Relaxed surfaces of PbSr3O4 (I-43m)

Miller indices refer to the conventional cell with roughly a = 10.4 Å. A slab's termination, or an adsorbate's site, needn't be the most stable one. Unless it was free, the lattice is the bulk crystal's, which may come from another functional.

A (100) slab (32 O, 8 Pb and 24 Sr atoms), relaxed in r2SCAN with the first 32 atoms held:
64
Lattice="10.3778 0 0 0 10.3778 0 0 0 23.4773" pbc="T T F"
Sr 0 0 10.573
Sr 5.189 0 10.57
O 2.606 0.275 10.581
O 0.275 2.606 10.581
Pb 2.576 2.576 10.551
O 5.464 2.583 10.558
Pb 7.765 2.613 10.588
O 7.795 4.914 10.558
Sr 0 5.189 10.57
Sr 5.189 5.189 10.566
O 2.583 5.464 10.558
Pb 2.613 7.765 10.588
O 4.914 7.795 10.558
Pb 7.802 7.802 10.551
O 10.102 7.772 10.581
O 7.772 10.102 10.581
O 7.795 2.583 12.889
O 2.583 7.795 12.889
O 0 0 13.164
Sr 2.594 0 13.164
O 5.189 0 13.164
Sr 7.783 0 13.164
Sr 0 2.594 13.164
Sr 5.189 2.591 13.164
O 0 5.189 13.164
Sr 2.591 5.189 13.164
O 5.189 5.189 13.164
Sr 7.787 5.189 13.164
Sr 0 7.783 13.164
Sr 5.189 7.787 13.164
O 2.583 2.583 13.439
O 7.795 7.795 13.439
O 7.77 2.608 7.795
O 2.608 7.77 7.795
Sr 5.243 2.595 8.042
Sr 7.783 5.135 8.042
Sr 2.595 5.243 8.042
Sr 5.135 7.783 8.042
O 0 0 8.141
O 5.189 0 8.127
Sr 7.781 0.023 8.064
Sr 10.355 2.597 8.064
O 0 5.189 8.127
O 5.189 5.189 8.127
Sr 0.023 7.781 8.064
Sr 2.597 10.355 8.064
O 2.59 2.59 8.162
O 7.787 7.787 8.162
O 7.773 0.362 15.59
O 4.969 2.607 15.586
O 10.016 2.604 15.59
O 2.607 4.969 15.586
O 7.771 5.409 15.586
O 0.362 7.773 15.59
O 5.409 7.771 15.586
O 2.604 10.016 15.59
Sr 0 0 15.673
Sr 5.189 0 15.698
Pb 2.716 2.716 15.748
Sr 0 5.189 15.698
Sr 5.189 5.189 15.709
Pb 7.662 7.662 15.748
Pb 7.877 2.501 16.08
Pb 2.501 7.877 16.08

A (110) slab (32 O, 8 Pb and 24 Sr atoms), relaxed in r2SCAN:
64
Lattice="8.9874 0 0 -2.9958 8.4734 0 0 0 30.1083" pbc="T T F"
Pb 4.509 6.495 7.573
Sr -1.208 4.188 7.684
O -0.062 6.006 8.033
O 5.743 8.198 7.996
O 5.686 4.817 8.557
Sr -1.222 7.71 9.094
O 3.434 6.998 9.463
Sr 7.522 0.836 9.649
Sr 1.515 5.514 9.616
O -0.227 3.156 9.694
Sr 4.404 3.156 9.716
O 3.056 1.173 9.872
Pb 7.472 4.234 11.212
Pb 4.413 0.094 11.339
Sr 1.411 2.164 11.377
O 6.067 2.431 11.358
O 3.014 4.242 11.421
O 0.213 6.634 11.404
O 8.919 0.045 11.486
Sr 4.537 6.357 11.506
O -0.277 3.453 12.914
O 3.209 0.958 13.052
Sr -1.475 7.445 13.138
Sr 7.467 1.111 13.242
Sr 1.481 5.346 13.212
Sr 4.474 3.2 13.287
O 3.164 7.32 13.42
O 5.819 5.422 13.507
O 2.825 4.063 15.044
Sr -1.503 4.271 15.035
O 0.002 6.385 15.041
Sr 4.489 0.034 15.073
O 5.994 2.148 15.068
Pb 1.511 2.187 15.056
Pb 4.507 6.424 15.052
O 5.821 8.3 15.064
O 2.824 1.185 16.601
O 0.168 3.083 16.688
Sr -1.518 7.436 16.821
Sr 7.473 1.109 16.897
Sr 1.475 5.348 16.866
Sr 4.517 3.209 16.97
O 6.205 5.195 17.056
O 2.718 7.689 17.194
Sr 1.541 2.12 18.602
O 2.928 4.282 18.622
O 0.019 0.005 18.687
O 6.205 2.397 18.705
Sr 4.407 6.401 18.731
Pb 7.409 4.331 18.769
O 0.075 6.667 18.75
Pb 1.48 8.471 18.896
O 6.052 5.41 20.236
Sr -1.588 7.393 20.393
O 2.769 7.393 20.414
Sr 7.506 1.278 20.492
Sr 1.531 5.073 20.459
O 0.438 2.761 20.645
Sr 4.77 3.473 21.014
O 2.691 0.58 21.551
O 5.93 1.77 22.076
O 2.748 3.962 22.113
Sr 1.788 8.425 22.425
Pb 1.513 2.259 22.535

A (310) slab (64 O, 16 Pb and 48 Sr atoms), relaxed in r2SCAN with the first 42 atoms held:
128
Lattice="10.3778 0 0 -5.1889 16.4087 0 0 0 28.5555" pbc="T T F"
O -2.606 8.948 12.081
O 0.275 3.267 12.644
Pb 2.576 3.305 12.625
O 5.464 3.296 12.63
Pb 7.765 3.258 12.649
Sr -2.594 11.486 12.637
O 0 11.486 12.637
Sr 2.594 11.486 12.637
O 5.189 11.486 12.637
O -2.606 14.024 13.193
O 2.606 5.478 13.381
Sr 0 5.742 13.46
Sr 5.189 5.743 13.457
Sr 0 13.944 13.456
Sr 5.189 13.947 13.457
O 7.772 6.001 13.555
O 2.606 13.85 13.715
O 0 0 14.278
Sr 2.591 0 14.278
O 5.189 0 14.278
Sr 7.787 0 14.278
Pb -2.576 8.193 14.254
O -0.275 8.211 14.292
Pb 2.613 8.216 14.301
O 4.914 8.197 14.263
O 7.795 2.559 14.841
O 2.583 10.408 15
Sr 0 2.461 15.098
Sr 5.189 2.464 15.099
Sr 0 10.666 15.098
Sr 5.189 10.667 15.095
O -2.583 10.93 15.175
O 2.583 2.385 15.363
O 0 4.923 15.919
Sr 2.594 4.923 15.919
O 5.189 4.923 15.919
Sr 7.783 4.923 15.919
Pb -2.613 13.103 15.93
O 0.275 13.113 15.926
O 5.464 13.141 15.911
Pb 2.576 13.151 15.907
O 2.583 7.46 16.474
Pb 7.831 5.256 7.755
O -0.464 5.238 7.979
O -2.596 15.95 8.533
Sr 0.081 7.458 8.562
Sr -0.093 15.847 8.589
Sr 5.221 15.834 8.599
O 7.667 7.307 8.673
Sr 5.14 7.634 8.665
O 2.579 15.806 8.72
O 2.618 7.623 8.784
Pb -2.664 10.089 8.884
Pb 2.442 9.819 9.279
O -0.029 1.605 9.542
Sr 2.565 1.705 9.469
Sr 7.779 1.709 9.465
O 0.161 9.801 9.529
O 5.59 9.81 9.506
O 5.174 1.633 9.55
O 7.628 4.239 9.77
Sr 0.034 4.116 10.045
O -2.545 11.816 10.195
Sr 0.007 12.196 10.231
Sr 5.136 12.198 10.243
Sr 5.164 4.04 10.269
O 2.621 4.07 10.401
O 2.59 12.498 10.393
O -0.224 14.742 10.775
Pb 2.618 14.736 10.76
O 4.968 14.727 10.78
Pb -2.582 14.778 10.823
O 5.174 6.566 10.931
O 0.007 6.586 11.018
Sr 2.582 6.557 10.983
Sr 7.796 6.572 11.008
O 2.657 9.235 11.447
O 2.579 0.528 11.699
Sr 0.003 0.825 11.861
Sr 5.182 0.777 11.856
O 7.781 1.099 11.916
Sr -0.012 9.004 11.851
Sr 5.212 9.027 11.854
Sr 0.017 7.361 16.711
Sr 5.177 7.389 16.711
O 2.589 15.315 16.657
Sr -0.017 15.614 16.698
Sr 5.188 15.566 16.694
O -2.624 15.886 16.861
O 7.837 7.154 17.135
O -0.315 1.596 17.493
Pb 2.616 1.64 17.539
O 4.886 1.617 17.526
O 5.195 9.842 17.53
Sr 2.607 9.861 17.535
Pb 7.807 1.642 17.584
Sr -2.616 9.897 17.567
O -0.025 9.869 17.614
O -2.572 12.398 18.193
O 7.782 3.808 18.329
Sr -0.033 12.413 18.299
Sr 0 4.192 18.477
Sr 5.16 4.186 18.484
Sr 5.234 12.345 18.525
O 2.621 4.519 18.606
O 2.442 12.225 18.797
O 0.437 6.703 19.049
O 5.335 6.692 19.041
O -0.004 14.774 18.987
O 5.164 14.796 18.999
Sr 2.596 14.757 19.113
Sr -2.616 14.808 19.157
Pb 7.591 6.652 19.298
Pb 2.514 6.462 19.726
O 7.789 0.8 19.832
O -2.581 8.813 19.768
Sr 0.017 0.743 19.885
Sr 5.145 0.727 19.914
Sr -0.062 8.853 19.879
O 2.486 9.131 19.875
Sr 5.253 9.009 19.988
O 2.616 0.641 20.196
O 0.037 3.023 20.563
O 5.209 3.002 20.58
O 4.712 11.219 20.598
Sr 2.597 2.966 20.735
Sr 7.768 3.092 20.67
Pb 2.632 11.202 20.798

A (210) slab (80 O, 20 Pb and 60 Sr atoms), relaxed in r2SCAN with the first 80 atoms held:
160
Lattice="10.3778 0 0 0 23.2054 0 0 0 29.3535" pbc="T T F"
O 2.606 7.095 12.115
O 2.583 18.677 12.105
Pb 2.576 1.185 12.348
Pb 2.613 12.755 12.331
O 10.102 12.758 12.341
O 0.275 1.145 12.361
Pb 7.765 1.135 12.365
O 5.464 1.175 12.351
Sr 0 6.965 12.358
Sr 5.189 6.962 12.356
O 4.914 12.768 12.371
Pb 7.802 12.771 12.381
Sr 0 18.564 12.356
Sr 5.189 18.561 12.355
O 7.772 6.849 12.608
O 7.795 18.431 12.597
O 2.606 3.23 13.403
O 7.772 14.842 13.383
Sr 0 3.479 13.519
Sr 5.189 3.481 13.517
O 0 9.282 13.517
Sr 2.594 9.282 13.517
O 5.189 9.282 13.517
Sr 7.783 9.282 13.517
Sr 0 15.085 13.514
Sr 5.189 15.084 13.517
O 0 20.885 13.517
Sr 2.591 20.885 13.517
O 5.189 20.885 13.517
Sr 7.787 20.885 13.517
O 7.772 3.722 13.65
O 2.606 15.335 13.63
O 7.795 0.133 14.436
O 7.772 11.716 14.425
Sr 0 0 14.677
Sr 5.189 0.003 14.678
Pb 2.613 5.81 14.702
O 4.914 5.796 14.662
Pb 7.802 5.793 14.652
O 10.102 5.806 14.692
Sr 0 11.6 14.675
Sr 5.189 11.603 14.677
O 0.275 17.419 14.672
Pb 2.576 17.379 14.685
O 5.464 17.389 14.682
Pb 7.765 17.429 14.668
O 2.606 11.47 14.918
O 2.583 23.092 14.928
O 2.583 7.881 15.704
O 7.795 19.473 15.724
O 0 2.321 15.837
Sr 2.594 2.321 15.837
O 5.189 2.321 15.837
Sr 7.783 2.321 15.837
Sr 0 8.122 15.837
Sr 5.189 8.123 15.834
O 0 13.923 15.837
Sr 2.598 13.923 15.837
O 5.189 13.923 15.837
Sr 7.78 13.923 15.837
Sr 0 19.725 15.837
Sr 5.189 19.723 15.84
O 7.795 8.373 15.95
O 2.583 19.966 15.97
O 2.583 4.754 16.746
O 2.606 16.377 16.756
Sr 0 4.641 16.997
Sr 5.189 4.638 16.996
O 0.275 10.427 17.002
Pb 7.765 10.417 17.006
Pb 2.576 10.467 16.989
O 5.464 10.458 16.992
Sr 0 16.247 16.999
Sr 5.189 16.244 16.997
Pb 2.613 22.037 16.972
O 10.102 22.04 16.982
O 4.914 22.05 17.012
Pb 7.802 22.053 17.022
O 7.795 4.508 17.239
O 7.772 16.131 17.249
Pb 7.797 3.841 7.883
O 9.896 3.777 8.084
Sr 0.072 5.935 8.874
O 7.704 5.849 9.03
Sr 5.147 6.066 9.005
O 2.629 6.037 9.156
Pb 7.686 8.457 9.568
O 7.508 2.731 9.762
Sr 0.128 2.516 9.966
Pb 2.466 8.104 10.022
O 7.792 14.276 10.07
Pb 2.721 19.778 10.101
Sr 5.125 2.398 10.199
O 0.194 8.086 10.199
O 5.559 8.097 10.17
Sr 5.253 14.077 10.212
Sr 10.248 14.125 10.2
O 2.619 2.37 10.383
O 2.578 14.022 10.387
O 4.805 19.905 10.37
O 5.157 4.666 11.12
O 0.019 4.651 11.199
Sr 2.58 4.688 11.226
Sr 7.801 4.718 11.225
O 7.84 9.944 11.163
O 2.312 21.644 11.173
Sr 0.006 10.345 11.254
Sr 5.141 10.352 11.279
Sr 2.606 16.255 11.291
Sr 7.74 16.297 11.267
Sr 5.355 21.963 11.253
O 5.169 16.138 11.353
O 10.365 16.237 11.35
Sr 10.329 22.168 11.353
O 2.606 10.605 11.497
O 7.838 22.219 11.489
O 5.199 18.537 17.968
O 10.355 18.638 17.96
O 7.773 0.886 18.071
Sr 2.611 6.95 18.125
O 5.187 6.939 18.136
O 2.626 12.522 18.097
Sr 5.169 12.605 18.143
Sr 2.556 18.57 18.116
Sr 7.804 18.579 18.064
O 10.349 6.936 18.21
Sr 7.751 7.009 18.158
Sr 0.065 12.843 18.241
Sr 0.001 1.205 18.268
Sr 5.157 1.202 18.279
O 2.61 1.521 18.438
O 7.67 13.09 18.418
O 10.02 15.044 19.041
O 7.791 9.424 19.138
O 7.781 20.896 19.127
O 0.413 3.631 19.2
O 5.382 3.602 19.178
Sr 10.356 9.347 19.226
Sr 0.02 20.816 19.207
Sr 5.138 20.783 19.217
Pb 7.629 3.586 19.339
Pb 7.96 15.144 19.295
Sr 5.213 9.22 19.498
O 2.612 20.666 19.47
O 2.475 9.136 19.734
Pb 2.494 3.302 19.798
O 7.798 5.635 20.187
O 5.121 11.505 20.207
O 10.32 11.46 20.215
O 5.206 22.945 20.199
O 0.035 22.984 20.19
Sr 10.311 5.651 20.331
O 2.473 5.912 20.348
Sr 2.599 22.891 20.336
Sr 7.76 23.031 20.287
Sr 2.579 11.513 20.368
Sr 7.786 11.558 20.352
Sr 5.258 5.743 20.461
O 4.707 7.82 21.408
Pb 2.628 7.811 21.573
